Relaxed point defects in TlScO3 (R3c)

Each is one defect in a periodic cell, named by the atoms that it adds and removes. Nearby atoms may have rearranged, and its site needn't be the most stable one. Unless it was free, the lattice is the bulk crystal's, which may come from another functional.

O in place of one Sc atom (O37Sc11Tl12, charge -3), loosely relaxed in r2SCAN:
60
Lattice="-2.7693 7.9943 -4.8421 -5.5386 6.3955 4.8421 5.5386 6.3955 4.8421" pbc="T T T"
O -1.74 6.105 -1.374
O -1.683 9.761 -1.436
O -4.607 11.022 -1.368
Tl -2.837 7.952 -0.995
Tl 0.108 12.815 -0.85
Tl -5.693 12.911 -0.723
Sc -0.005 9.604 -0.098
Sc -2.777 4.813 0.016
Sc -5.525 9.631 -0.015
O 2.028 12.825 0.576
O -3.466 6.504 0.943
O -1.088 8.19 0.939
O -3.672 9.354 0.898
O -0.678 1.955 1.033
O -0.993 4.613 1.033
O 1.766 9.344 0.971
O -0.605 11.319 0.966
O -3.821 12.959 1.036
O -0.993 14.116 0.989
O -6.146 11.281 1.059
O -6.338 14.043 1.076
Tl 0.1 15.899 1.534
Tl -5.654 15.968 1.49
Tl 0.013 6.427 1.574
Tl -2.744 11.18 1.57
Tl 2.855 11.118 1.659
O 1.663 13.675 1.712
Sc -2.72 7.997 2.29
Sc 2.741 8.025 2.375
Sc -0.054 3.277 2.467
Sc -5.467 12.765 2.466
Sc -0.053 12.794 2.452
O 3.77 6.621 3.332
O -4.432 7.827 3.301
O -4.601 17.293 3.32
O 0.733 4.941 3.417
O -1.631 6.568 3.382
O 0.937 7.741 3.371
O -2.063 9.712 3.355
O 3.425 9.704 3.42
O -4.405 11.266 3.441
O 1.164 11.374 3.352
O -1.854 12.531 3.401
O -1.645 16.173 3.401
O -4.826 14.464 3.457
O 0.506 14.477 3.571
Tl 0.01 9.615 4.003
Tl -5.553 9.452 4.089
Tl -2.729 14.422 4.058
Sc -0.012 6.384 4.788
Sc -2.763 11.189 4.813
O 1.641 9.665 5.712
O -0.723 8.066 5.757
O -0.951 10.958 5.781
O -3.442 12.899 5.787
O -3.874 9.825 5.896
O -1.137 14.612 5.885
Tl -0.003 12.821 6.75
Sc -0.003 9.521 7.138
O 0.744 11.147 8

O in place of one Sc atom (O37Sc11Tl12, charge +2, atomic moments summing to 0.8 μB), loosely relaxed in r2SCAN:
60
Lattice="-2.7693 7.9943 -4.8421 -5.5386 6.3955 4.8421 5.5386 6.3955 4.8421" pbc="T T T"
O -2.641 7.794 -4.234
Sc -2.768 11.223 -2.373
O -1.647 9.75 -1.452
O -4.584 10.882 -1.451
O -1.747 6.098 -1.354
Tl -5.544 12.765 -0.907
Tl -2.764 7.959 -0.822
Tl 0.005 12.836 -0.843
Sc -0.011 9.622 -0.033
O 2.044 6.506 0.904
O -1.091 8.153 0.948
O -3.682 9.368 0.938
O -0.745 1.83 0.962
O -1.002 4.456 1.017
O -3.474 6.5 0.997
O 1.785 9.327 0.953
O -6.204 11.304 0.975
O -0.605 11.363 0.957
O -4.006 12.991 0.954
O -0.942 14.09 0.97
O 2.074 13.266 1.145
O -6.907 14.109 1.086
Tl -2.77 11.231 1.532
Tl -0.024 6.351 1.584
Tl -0.05 15.969 1.588
Tl 2.872 11.061 1.685
Tl -5.52 16.088 1.672
Sc -2.69 8.029 2.343
Sc 2.726 7.965 2.371
Sc -5.503 12.682 2.473
Sc -0.115 12.806 2.477
O 3.793 6.554 3.348
O -4.478 7.788 3.324
O 1.201 11.394 3.263
O -4.922 14.525 3.278
O 0.647 4.907 3.423
O -1.647 6.556 3.398
O 0.93 7.723 3.391
O 3.416 9.649 3.439
O -2.041 9.74 3.377
O -4.418 11.294 3.419
O -1.89 12.539 3.353
O 0.687 14.476 3.372
O -1.635 16.117 3.393
O -4.554 17.372 3.446
Tl -5.568 9.499 4.013
Tl 0.038 9.614 3.993
Tl -2.816 14.416 4.039
Sc -0.025 6.411 4.8
Sc -2.77 11.187 4.802
Sc 2.749 11.202 4.846
Sc 0.009 15.939 4.813
O -0.71 8.096 5.81
O 1.6 9.728 5.761
O -3.911 9.753 5.821
O -0.917 11.005 5.816
O -1.113 14.539 5.857
Tl 0.009 12.79 6.794
Sc 0.01 9.565 7.229
O 0.748 11.166 8.189

O in place of one Sc atom (O37Sc11Tl12, charge -2, atomic moments summing to 0.9 μB), loosely relaxed in r2SCAN:
60
Lattice="-2.7693 7.9943 -4.8421 -5.5386 6.3955 4.8421 5.5386 6.3955 4.8421" pbc="T T T"
Sc -2.856 11.245 -2.363
O -1.75 6.105 -1.389
O -1.672 9.769 -1.425
O -4.626 11.038 -1.362
Tl 0.011 12.797 -0.959
Tl -2.782 7.965 -0.92
Tl -5.69 12.909 -0.732
Sc 0.009 9.618 -0.08
Sc -2.782 4.83 0.036
Sc -5.518 9.615 -0.047
O 1.967 12.724 0.519
O -3.68 9.34 0.902
O -0.993 4.596 1.031
O -3.456 6.509 0.962
O 2.083 6.502 0.952
O -1.098 8.207 0.957
O 1.777 9.362 0.987
O -6.126 11.272 1.049
O -0.589 11.363 0.95
O -0.977 14.124 0.984
O -0.696 1.895 1.065
O -3.797 12.956 1.069
O -6.323 14.034 1.071
O 1.782 13.675 1.444
Tl -5.664 15.962 1.484
Tl 0.047 15.955 1.496
Tl -0.007 6.431 1.582
Tl -2.733 11.167 1.568
Tl 2.94 11.046 1.735
Sc -2.728 8.003 2.323
Sc 2.731 7.993 2.383
Sc -0.086 12.824 2.444
Sc -5.44 12.771 2.47
O 3.756 6.588 3.344
O -4.447 7.826 3.323
O 1.196 11.417 3.301
O -4.611 17.294 3.329
O 0.664 4.944 3.411
O -1.633 6.578 3.4
O 0.936 7.751 3.391
O -2.057 9.731 3.353
O -4.398 11.27 3.449
O -1.812 12.539 3.411
O -1.622 16.157 3.368
O 3.43 9.648 3.487
O -4.834 14.465 3.48
O 0.615 14.493 3.463
Tl 0.019 9.639 4.002
Tl -5.538 9.452 4.128
Tl -2.743 14.427 4.06
Sc -0.027 6.403 4.813
Sc -2.766 11.194 4.814
O 1.607 9.717 5.727
O -0.731 8.077 5.778
O -0.957 10.959 5.787
O -3.881 9.824 5.912
O -1.145 14.608 5.855
Tl -0.01 12.822 6.765
Sc -0.028 9.53 7.157
O 0.706 11.156 8.063

O in place of one Tl atom (O37Sc12Tl11, charge +1, atomic moments summing to 1.7 μB), loosely relaxed in r2SCAN:
60
Lattice="-2.7693 7.9943 -4.8421 -5.5386 6.3955 4.8421 5.5386 6.3955 4.8421" pbc="T T T"
O -1.746 5.928 -1.49
O -4.642 10.993 -1.46
O -4.212 8.301 -1.439
O -2.198 9.421 -1.336
O -2.9 8.272 -1.109
Tl 0.038 12.773 -0.919
Tl -5.572 12.875 -0.872
Sc 0.001 9.486 0.02
Sc -5.483 9.693 0.031
Sc -2.718 14.345 -0.018
O -0.735 1.74 0.942
O -0.692 11.247 0.937
O -0.993 4.572 0.99
O 2.125 6.511 1.012
O 1.815 9.323 0.959
O -6.207 11.339 0.979
O 1.613 12.928 0.959
O -3.852 12.973 1.026
O -6.515 14.151 1.028
O -3.46 6.394 1.145
O -0.907 14.118 1.057
O -1.021 8.217 1.171
O -3.884 9.425 1.228
Tl -5.461 15.981 1.44
Tl 2.767 11.184 1.532
Tl -0.06 16.062 1.458
Tl 0.021 6.407 1.63
Tl -2.769 11.18 1.674
Sc -0.132 3.258 2.313
Sc -2.772 7.996 2.294
Sc -0.001 12.657 2.29
Sc 2.805 8.016 2.377
Sc -5.463 12.825 2.36
Sc -2.784 17.562 2.43
O 0.686 4.837 3.425
O 3.905 6.583 3.413
O 3.477 9.764 3.384
O 1.121 11.342 3.386
O -1.743 12.513 3.434
O -4.891 14.505 3.402
O -1.546 16.087 3.366
O -4.685 17.232 3.361
O -1.601 6.596 3.469
O -4.556 7.694 3.466
O 1.064 7.722 3.473
O -2.118 9.674 3.495
O -4.41 11.421 3.491
Tl -5.489 9.594 3.93
Tl -0.021 9.554 3.996
Tl -2.753 14.37 3.997
Sc 5.522 6.409 4.847
Sc -2.766 11.184 4.871
Sc 2.702 11.262 4.858
O 1.563 9.811 5.822
O -1.078 14.57 5.771
O -0.595 8.055 5.851
O -3.922 9.723 5.913
O -1.009 10.906 5.919
Tl -0.008 12.775 6.471
O 0.612 11.232 8.335

O in place of one Tl atom (O37Sc12Tl11, charge -1), loosely relaxed in r2SCAN:
60
Lattice="-2.7693 7.9943 -4.8421 -5.5386 6.3955 4.8421 5.5386 6.3955 4.8421" pbc="T T T"
Sc -2.782 8 -4.818
O -2.921 7.715 -1.552
O -2.236 6.376 -1.525
O -1.479 10.006 -1.512
O -4.579 10.909 -1.429
Tl 0 12.735 -0.873
Tl -5.544 12.836 -0.895
Sc -0.153 9.535 -0.055
Sc -5.446 9.62 0.026
Sc -2.77 14.386 0.005
O -1.014 4.592 0.925
O 1.56 12.924 0.913
O -0.717 1.722 0.972
O 2.12 6.512 1.038
O 1.786 9.28 0.956
O -6.233 11.281 1.003
O -0.71 11.277 1.001
O -3.935 12.98 1.02
O -6.492 14.148 0.963
O -0.972 14.125 1.071
O -3.47 6.321 1.237
O -1.039 8.22 1.2
O -3.847 9.42 1.191
Tl 2.705 11.156 1.471
Tl -0.021 16.019 1.516
Tl 0.005 6.393 1.612
Tl -5.565 16.051 1.637
Tl -2.795 11.225 1.658
Sc -2.796 7.985 2.283
Sc 0.001 3.183 2.394
Sc 2.781 8.029 2.414
Sc 0.005 12.712 2.375
Sc -5.607 12.843 2.353
O 0.667 4.926 3.415
O 3.889 6.578 3.426
O -2.171 9.707 3.449
O 3.456 9.8 3.352
O 1.056 11.248 3.383
O -1.781 12.562 3.444
O -4.909 14.449 3.429
O -1.519 16.072 3.36
O -1.614 6.593 3.456
O -4.605 7.723 3.451
O 1.042 7.731 3.505
O -4.477 11.482 3.457
O 1.205 14.089 3.487
O -4.452 17.31 3.495
Tl -0.093 9.523 3.984
Tl -5.518 9.626 3.97
Tl -2.807 14.41 4.037
Sc -2.78 11.225 4.835
Sc 2.663 11.263 4.82
O -3.946 9.821 5.785
O 1.609 9.778 5.813
O -1.096 14.572 5.798
O -0.7 8.075 5.867
O -1.011 10.915 5.894
Tl -0.035 12.783 6.491
Sc 0.029 9.577 7.248
O 0.65 11.231 8.34

O in place of one Tl atom (O37Sc12Tl11, charge -3), loosely relaxed in r2SCAN:
60
Lattice="-2.7693 7.9943 -4.8421 -5.5386 6.3955 4.8421 5.5386 6.3955 4.8421" pbc="T T T"
Sc -2.789 11.103 -2.458
O -1.84 9.298 -1.808
O -1.72 5.909 -1.46
O -4.614 10.939 -1.472
O -1.789 10.347 -0.789
Tl -0.044 12.704 -0.763
Tl -5.581 12.773 -0.848
Sc -2.749 4.875 -0.052
Sc -5.441 9.515 -0.062
Sc -0.053 9.497 -0.014
Sc 2.733 14.377 0.002
O -0.753 1.711 0.877
O -6.196 11.258 0.93
O -6.505 14.069 0.939
O -0.965 4.494 1.002
O 2.093 6.469 0.977
O 1.795 9.322 1.006
O -3.876 12.916 0.994
O 1.632 12.93 0.983
O -1.009 14.061 0.968
O -0.568 11.25 1.13
O -3.443 6.321 1.197
O -1.029 8.179 1.163
O -3.878 9.369 1.212
Tl -5.529 15.935 1.523
Tl -0.02 6.352 1.593
Tl -2.714 11.151 1.576
Tl 2.804 11.171 1.63
Tl -0.047 15.956 1.617
Sc -2.791 7.971 2.277
Sc 2.756 7.945 2.402
Sc -5.597 12.752 2.409
Sc 0.063 12.834 2.464
O 0.655 4.932 3.333
O 3.866 6.492 3.402
O -4.584 7.692 3.447
O 0.979 7.705 3.437
O 3.405 9.587 3.434
O -4.407 11.349 3.434
O -1.801 12.498 3.424
O -4.845 14.44 3.416
O 0.492 14.536 3.358
O -4.629 17.261 3.376
O -1.675 6.559 3.465
O -2.1 9.642 3.459
O 1.121 11.355 3.466
O -1.719 16.189 3.452
Tl -5.56 9.585 3.963
Tl 0.005 9.572 3.989
Tl -2.747 14.374 4.02
Sc -0.03 6.345 4.794
Sc -2.783 11.162 4.805
O -0.664 8.047 5.835
O -3.902 9.741 5.842
O 1.61 9.729 5.825
O -0.996 10.907 5.84
O -1.131 14.533 5.852
Tl -0.002 12.763 6.457
Sc -0.031 9.575 7.236
O 0.603 11.244 8.279

O in place of one Tl atom (O37Sc12Tl11, charge -5), loosely relaxed in r2SCAN:
60
Lattice="-2.7693 7.9943 -4.8421 -5.5386 6.3955 4.8421 5.5386 6.3955 4.8421" pbc="T T T"
Sc -2.733 11.079 -2.441
O -1.746 5.968 -1.554
O -1.485 9.887 -1.441
O -4.466 10.951 -1.347
Tl -5.49 12.794 -0.859
Tl -0.029 12.742 -0.829
Sc -2.757 4.954 -0.124
Sc -5.413 9.59 -0.055
Sc -0.061 9.507 -0.036
O -0.315 1.714 0.931
O -1.104 13.7 0.88
O -6.431 14.131 0.95
O -0.982 4.498 0.957
O 2.103 6.521 0.989
O 1.816 9.31 1.011
O -6.119 11.288 0.97
O -3.905 12.975 0.999
O 1.67 12.979 0.987
O -0.613 11.123 1.106
O -3.306 6.384 1.207
O -0.978 8.167 1.16
O -3.764 9.454 1.175
Tl 2.843 11.153 1.506
Tl 0.003 6.323 1.612
Tl -2.714 11.27 1.603
Tl -5.548 16.026 1.654
Sc -2.722 8.029 2.281
Sc 2.793 7.976 2.396
Sc -5.58 12.801 2.414
Sc 0.078 12.763 2.391
O 0.002 14.644 3.217
O 0.628 4.906 3.317
O -4.541 7.727 3.346
O 1.196 11.253 3.268
O 3.905 6.563 3.444
O -1.809 12.517 3.412
O -4.794 14.464 3.421
O -4.519 17.368 3.45
O -1.62 6.594 3.461
O 1.017 7.706 3.463
O 3.464 9.594 3.475
O -2.064 9.672 3.499
O -4.407 11.399 3.452
O -1.793 16.405 3.682
Tl -5.49 9.595 4.004
Tl 0.011 9.601 4.03
Tl -2.655 14.466 4.01
O 0.903 13.857 4.083
Sc -5.488 6.404 4.804
Sc 0.001 6.381 4.82
Sc -2.76 11.234 4.831
O 1.397 10.117 5.731
O -0.643 8.068 5.907
Tl 2.759 8.055 5.905
O -3.818 9.853 5.86
O -1.08 11.061 5.947
O -1.114 14.614 5.892
Tl 0.097 12.83 6.344
Sc 0.044 9.67 7.237
O 0.721 11.314 8.285

O in place of one Tl atom (O37Sc12Tl11, charge +2, atomic moments summing to 2.5 μB), loosely relaxed in r2SCAN:
60
Lattice="-2.7693 7.9943 -4.8421 -5.5386 6.3955 4.8421 5.5386 6.3955 4.8421" pbc="T T T"
O -1.745 5.911 -1.493
O -4.658 10.992 -1.477
O -2.956 8.174 -1.38
O -2.322 9.345 -1.324
Tl 0.033 12.785 -0.892
Tl -5.565 12.866 -0.84
Sc 0.038 9.509 0.029
Sc -5.472 9.678 0.025
Sc -2.712 14.354 -0.012
O -0.69 11.256 0.941
O -0.738 1.746 0.951
O -0.971 4.579 0.986
O 2.121 6.517 1.01
O 1.826 9.325 0.965
O -6.195 11.338 0.975
O 1.62 12.934 0.962
O -3.854 12.983 1.029
O -6.512 14.151 1.025
O -3.447 6.422 1.122
O -0.907 14.119 1.051
O -1.029 8.223 1.164
O -3.855 9.432 1.215
Tl 2.777 11.184 1.517
Tl -5.457 15.98 1.451
Tl -0.074 16.066 1.478
Tl 0.03 6.41 1.66
Tl -2.761 11.205 1.684
Sc -0.134 3.257 2.319
Sc -2.773 8.011 2.316
Sc 0.025 12.697 2.323
Sc 2.813 8.02 2.38
Sc -5.473 12.821 2.373
Sc -2.784 17.566 2.443
O 0.676 4.839 3.432
O 3.902 6.584 3.419
O 3.496 9.764 3.39
O 1.132 11.34 3.382
O -1.732 12.505 3.441
O -4.9 14.515 3.407
O 1.217 14.627 3.415
O -1.559 16.088 3.376
O -4.693 17.243 3.358
O -1.614 6.605 3.472
O -4.555 7.697 3.455
O 1.058 7.725 3.466
O -2.102 9.67 3.497
O -4.391 11.423 3.489
Tl -5.477 9.596 3.96
Tl 0.008 9.563 4.028
Tl -2.748 14.366 3.996
Sc 5.52 6.42 4.844
Sc 2.724 11.246 4.841
Sc -2.764 11.19 4.881
O 1.578 9.83 5.844
O -1.071 14.559 5.773
O -0.589 8.063 5.856
O -3.919 9.718 5.909
O -0.993 10.905 5.904
Tl -0.015 12.774 6.488
O 0.62 11.249 8.326

O in place of one Tl atom (O37Sc12Tl11, charge -2, atomic moments summing to 0.9 μB), loosely relaxed in r2SCAN:
60
Lattice="-2.7693 7.9943 -4.8421 -5.5386 6.3955 4.8421 5.5386 6.3955 4.8421" pbc="T T T"
O -2.002 9.192 -1.831
O -1.74 5.928 -1.477
O -4.616 10.942 -1.476
O -1.9 10.107 -0.833
Tl -0.025 12.722 -0.79
Tl -5.574 12.785 -0.827
Sc -2.761 4.891 -0.058
Sc -5.439 9.518 -0.061
Sc 0.046 9.506 0.081
O -0.779 1.73 0.852
O -6.161 11.286 0.94
O -0.994 14.042 0.949
O -0.962 4.512 0.984
O 2.104 6.477 0.974
O 1.833 9.335 1.028
O -0.629 11.255 1.049
O 1.634 12.926 0.971
O -3.878 12.957 1.032
O -6.508 14.118 0.962
O -3.444 6.352 1.173
O -1 8.185 1.176
O -3.823 9.399 1.173
Tl -5.441 15.932 1.45
Tl -0.001 6.354 1.61
Tl 2.836 11.191 1.631
Tl -0.085 15.956 1.599
Tl -2.743 11.198 1.658
Sc -0.089 3.142 2.319
Sc -2.776 7.979 2.277
Sc 2.778 7.95 2.405
Sc -5.594 12.779 2.434
Sc 0.063 12.828 2.441
Sc -2.797 17.581 2.423
O 0.65 4.869 3.342
O 0.485 14.555 3.318
O 3.88 6.498 3.398
O -4.575 7.704 3.431
O 0.998 7.69 3.435
O 3.402 9.61 3.426
O -1.799 12.484 3.438
O -4.882 14.496 3.419
O -4.681 17.237 3.362
O -1.666 6.559 3.469
O -2.095 9.637 3.491
O -4.416 11.363 3.478
O 1.108 11.354 3.455
O -1.73 16.191 3.481
Tl -5.566 9.578 3.921
Tl 0.019 9.556 4.007
Tl -2.747 14.364 4.012
Sc -0.005 6.326 4.785
Sc 5.498 6.4 4.829
Sc -2.784 11.143 4.847
O -0.593 8.044 5.84
O 1.608 9.748 5.84
O -1.112 14.532 5.847
O -3.898 9.678 5.884
O -1.006 10.898 5.872
Tl 0.001 12.755 6.455
O 0.615 11.25 8.299

Sc in place of one O atom (O35Sc13Tl12, charge +1), loosely relaxed in r2SCAN:
60
Lattice="-2.7693 7.9943 -4.8421 -5.5386 6.3955 4.8421 5.5386 6.3955 4.8421" pbc="T T T"
Sc -2.902 7.787 -2.423
O -1.97 9.619 -2.177
O -1.923 6.252 -1.523
O -4.41 10.874 -1.287
Tl -5.448 12.679 -0.767
Tl -0.084 12.788 -0.846
Sc -2.735 14.416 0.038
Tl -2.558 8.583 0.055
Sc 0.179 9.643 0.07
O -0.777 11.255 0.932
O -0.972 14.024 0.949
O -1.066 4.637 0.952
O 2.069 6.567 0.984
O 1.882 9.328 1.003
O -6.179 11.271 0.971
O 1.706 13.038 0.986
O -6.741 14.066 1.024
O -3.926 13.046 1.081
O -3.387 6.504 1.181
O -4.116 9.453 1.527
Tl -5.634 16.075 1.513
Tl -0.02 6.432 1.617
O -0.796 8.42 1.611
Tl 2.842 11.146 1.584
Tl -2.848 11.259 1.708
Sc -0.095 3.403 2.3
Sc 2.813 7.954 2.383
Sc -0.101 12.815 2.365
Sc -5.577 12.873 2.403
Sc -2.823 7.935 2.762
O 3.919 6.471 3.285
O 1.122 11.35 3.286
O 0.605 4.93 3.384
O 3.506 9.695 3.405
O 0.816 14.333 3.415
O -1.682 16.126 3.415
O -4.613 17.354 3.427
O -1.662 6.52 3.547
O -2.169 9.732 3.521
O -4.433 11.596 3.499
O -1.805 12.545 3.454
O -5.006 14.553 3.481
O 1.135 7.7 3.563
Tl -5.444 9.733 3.627
O -4.598 7.753 3.668
Tl -0.01 9.54 3.84
Tl -2.838 14.392 3.954
Sc -0.026 15.913 4.661
Sc 2.703 11.286 4.782
Sc -2.807 11.238 4.889
O 1.534 9.802 5.655
O -4.057 9.854 5.702
O -0.803 8.066 5.826
O -1.118 14.532 5.792
Tl 3.094 8.056 5.852
O -1.027 10.915 5.851
Tl 0.023 12.743 6.044
Sc 0.054 9.507 7.115
O 0.826 11.148 8.093
Sc 0.053 12.511 9.212

Sc in place of one O atom (O35Sc13Tl12, charge +3), loosely relaxed in r2SCAN:
60
Lattice="-2.7693 7.9943 -4.8421 -5.5386 6.3955 4.8421 5.5386 6.3955 4.8421" pbc="T T T"
Sc -2.812 7.846 -2.6
O -1.911 9.538 -1.637
O -1.927 6.412 -1.467
O -4.481 10.908 -1.332
Tl -5.436 12.737 -0.809
Tl -0.055 12.794 -0.829
Tl -2.783 8.172 -0.01
Sc 0.032 9.636 -0.032
Sc -2.715 14.423 0.049
O 1.742 13.045 0.938
O -1.008 4.54 0.979
O 2.044 6.531 0.968
O 1.757 9.31 0.967
O -6.242 11.329 0.984
O -0.712 11.293 0.971
O -0.917 14.09 0.956
O -6.728 14.208 0.988
O -3.933 13.032 1.059
O -3.439 6.438 1.215
O -1.045 8.326 1.28
O -3.951 9.439 1.326
Tl 2.758 11.111 1.548
Tl -5.524 16.05 1.59
Tl -0.028 6.414 1.651
Tl -2.788 11.257 1.674
Sc 2.754 7.982 2.347
Sc -5.547 12.824 2.398
Sc -0.075 12.84 2.378
Sc -0.025 3.329 2.465
Sc -2.818 8.011 2.774
O 3.875 6.498 3.255
O 1.147 11.398 3.328
O 0.62 4.917 3.439
O 0.987 7.721 3.42
O 3.445 9.731 3.381
O 0.971 14.397 3.425
O -4.959 14.549 3.386
O -1.648 16.111 3.406
O -4.606 17.354 3.401
O -1.642 6.567 3.521
O -4.667 7.825 3.536
O -2.125 9.742 3.516
O -4.417 11.496 3.467
O -1.777 12.549 3.477
Tl 0.014 9.603 3.939
Tl -5.543 9.744 3.899
Tl -2.837 14.401 3.956
Sc -0.053 16.014 4.704
Sc 2.711 11.218 4.805
Sc -2.81 11.208 4.895
O 1.615 9.746 5.694
O -0.71 8.088 5.817
O -4.02 9.723 5.826
O -0.988 10.89 5.817
O -1.147 14.585 5.784
Tl 3.164 8.061 5.938
Tl -0.069 12.778 6.05
Sc 0.094 9.5 7.148
O 0.838 11.187 8.069
Sc 0.036 12.57 9.127

Sc in place of one O atom (O35Sc13Tl12, charge +5), loosely relaxed in r2SCAN:
60
Lattice="-2.7693 7.9943 -4.8421 -5.5386 6.3955 4.8421 5.5386 6.3955 4.8421" pbc="T T T"
Sc -2.718 7.745 -2.594
O -1.925 9.514 -1.664
O -4.575 10.807 -1.567
O -1.872 6.374 -1.457
Tl -5.419 12.701 -0.861
Tl -0.022 12.84 -0.842
Sc -2.755 4.827 -0.041
Tl -2.843 8.261 -0.044
Sc 0.024 9.625 -0.041
O -0.682 11.334 0.942
O 1.769 13.046 0.915
O -0.968 4.516 0.987
O 2.065 6.508 1.01
O 1.751 9.294 0.973
O -6.25 11.348 0.965
O -3.933 12.969 0.981
O -0.903 14.138 0.989
O -6.689 14.191 0.965
O -3.429 6.495 1.145
O -1.075 8.328 1.243
O -3.976 9.503 1.315
Tl 2.748 11.086 1.545
Tl -0.025 6.433 1.606
Tl -5.504 16.019 1.553
Tl -2.729 11.269 1.716
Tl -0.201 16.019 1.676
Sc 0.043 3.352 2.446
Sc 2.749 7.982 2.404
Sc -5.492 12.815 2.391
Sc -0.03 12.769 2.386
Sc -2.783 8.007 2.74
O 3.902 6.547 3.332
O 0.956 14.477 3.26
O 0.965 7.715 3.421
O 3.466 9.737 3.382
O 1.177 11.395 3.356
O -4.932 14.558 3.359
O -1.689 16.15 3.43
O -4.646 17.36 3.392
O 0.65 4.907 3.465
O -1.637 6.539 3.486
O -4.644 7.82 3.497
O -2.105 9.744 3.505
O -4.384 11.501 3.471
O -1.746 12.557 3.489
Tl -5.518 9.737 3.839
Tl 0.028 9.6 3.945
Tl -2.842 14.367 4.01
Sc 0.013 6.417 4.845
Sc -0.085 16.051 4.828
Sc -2.81 11.193 4.901
O 1.629 9.776 5.738
O -0.665 8.089 5.826
O -4.015 9.678 5.803
O -0.977 10.91 5.819
O -1.149 14.587 5.785
Tl -0.048 12.792 6.074
Sc -0.062 9.566 7.191
O 0.866 11.199 8.018
Sc 0.101 12.56 9.12

Sc in place of one O atom (O35Sc13Tl12, charge +4, atomic moments summing to 0.7 μB), loosely relaxed in r2SCAN:
60
Lattice="-2.7693 7.9943 -4.8421 -5.5386 6.3955 4.8421 5.5386 6.3955 4.8421" pbc="T T T"
Sc -2.767 7.792 -2.584
O -1.913 9.527 -1.656
O -1.895 6.39 -1.461
O -4.517 10.858 -1.439
Tl -5.432 12.715 -0.836
Tl -0.035 12.815 -0.828
Tl -2.807 8.234 -0.018
Sc 0.041 9.628 -0.034
Sc -2.744 14.419 0.024
O 1.746 13.058 0.934
O -0.995 4.52 0.989
O 2.052 6.523 0.987
O 1.773 9.304 0.955
O -6.248 11.329 0.963
O -0.694 11.308 0.959
O -3.934 13 1.019
O -0.926 14.102 0.98
O -6.713 14.193 0.981
O -3.427 6.471 1.185
O -1.053 8.328 1.265
O -3.971 9.473 1.326
Tl 0.071 16.059 1.408
Tl -0.024 6.419 1.628
Tl 2.756 11.105 1.554
Tl -5.521 16.032 1.575
Tl -2.76 11.262 1.697
Sc 2.752 7.98 2.377
Sc -5.517 12.815 2.392
Sc -0.053 12.804 2.39
Sc 0.016 3.344 2.457
Sc -2.804 8.005 2.763
O 3.887 6.522 3.293
O 1.165 11.393 3.332
O -1.605 16.106 3.33
O 0.975 7.722 3.423
O 3.45 9.732 3.387
O 0.974 14.415 3.383
O -4.935 14.552 3.369
O -4.614 17.356 3.401
O 0.64 4.914 3.453
O -1.64 6.547 3.5
O -4.656 7.82 3.524
O -2.12 9.745 3.508
O -4.409 11.494 3.472
O -1.765 12.547 3.481
Tl 0.013 9.605 3.933
Tl -5.538 9.736 3.874
Tl -2.82 14.398 3.964
Sc 2.752 11.237 4.796
Sc -0.068 16.022 4.753
Sc -2.814 11.206 4.899
O 1.589 9.801 5.71
O -0.701 8.093 5.81
O -4.017 9.703 5.816
O -0.989 10.902 5.824
O -1.153 14.582 5.773
Tl -0.052 12.783 6.065
Sc 0.01 9.528 7.17
O 0.844 11.191 8.051
Sc 0.064 12.566 9.131

Tl in place of one O atom (O35Sc12Tl13, charge +1), loosely relaxed in r2SCAN:
60
Lattice="-2.7693 7.9943 -4.8421 -5.5386 6.3955 4.8421 5.5386 6.3955 4.8421" pbc="T T T"
Sc -2.678 11.357 -2.176
O -1.739 6.066 -1.397
O -1.699 9.743 -1.396
O -4.498 10.889 -1.332
Tl -5.414 12.786 -0.873
Tl -2.724 7.935 -0.824
Tl 0.063 12.829 -0.726
Sc 0.003 9.598 -0.01
Tl -0.828 2.346 0.141
O -3.425 6.554 0.897
O -3.936 12.977 0.927
O 2.065 6.453 1.05
O -1.134 8.164 0.98
O 1.803 9.292 0.967
O 1.674 12.958 1.045
O -6.535 14.151 1.044
O 1.556 3.386 1.122
O -3.798 9.411 1.135
O -6.182 11.18 1.131
O -0.64 11.267 1.056
O -1.036 14.044 1.066
O -1.115 4.499 1.236
Tl -0.027 6.373 1.548
Tl -5.589 16.034 1.605
Tl 2.745 11.147 1.67
Tl -2.682 11.313 1.663
Tl -0.138 15.938 1.668
Sc -2.713 7.943 2.408
Sc 2.707 7.967 2.41
Sc -5.538 12.882 2.39
Sc -2.832 17.517 2.402
Sc 0.022 12.8 2.463
Tl -5.266 9.73 2.876
O -4.422 7.3 3.305
O -1.558 6.549 3.378
O 0.931 7.738 3.432
O -4.203 11.654 3.387
O -4.876 14.555 3.397
O -1.652 16.072 3.392
O 0.753 4.969 3.521
O 3.959 6.59 3.471
O -2.139 9.656 3.485
O 3.17 9.659 3.47
O 1.097 11.4 3.468
O 0.718 14.475 3.457
O -4.621 17.343 3.451
O -1.676 12.537 3.583
O -1.979 18.933 3.57
Tl -0.009 9.616 4.032
Tl -2.812 14.306 4.056
Sc -2.593 20.441 4.641
Sc -0.018 15.968 4.734
Sc -0.004 6.449 4.841
Sc 2.732 11.189 4.85
Sc -2.82 11.135 4.891
O -0.73 8.09 5.845
O 1.546 9.802 5.861
O -1.009 10.947 5.937
O -1.126 14.601 5.897
Tl 0.006 12.785 6.324
